Relaxed crystal structures

MgAl2SiN4 (I-4), relaxed in r2SCAN:
{"group": "I-4", "cell": {"a": 4.369, "c": 8.778}, "sites": [["Al", "2a", 0, 0, 0], ["Al", "2c", 0, 0.5, 0.25], ["Mg", "2d", 0, 0.5, 0.75], ["Si", "2b", 0, 0, 0.5], ["N", "8g", 0.249, 0.2799, 0.1137]]}

Al3BN4 (Pm), relaxed in r2SCAN:
{"group": "Pm", "cell": {"a": 5.189, "b": 2.991, "c": 4.774, "beta": 89.59}, "sites": [["B", "1a", 0, 0, 0], ["Al", "1b", 0.4851, 0.5, -0.0107], ["Al", "1a", 0.3097, 0, 0.4889], ["Al", "1b", 0.8285, 0.5, 0.4804], ["N", "1a", -0.013, 0, 0.3263], ["N", "1b", 0.4877, 0.5, 0.3804], ["N", "1a", 0.2858, 0, 0.8821], ["N", "1b", 0.8463, 0.5, 0.8804]]}

ScAl3N4 (Pm), relaxed in r2SCAN:
{"group": "Pm", "cell": {"a": 5.608, "b": 3.202, "c": 5.043, "beta": 90.31}, "sites": [["Sc", "1a", 0, 0, 0], ["Al", "1b", 0.4996, 0.5, 0.0084], ["Al", "1a", 0.3389, 0, 0.5109], ["Al", "1b", 0.825, 0.5, 0.5127], ["N", "1a", 0.0007, 0, 0.4243], ["N", "1b", 0.4978, 0.5, 0.3882], ["N", "1a", 0.3547, 0, 0.8867], ["N", "1b", 0.8087, 0.5, 0.8836]]}
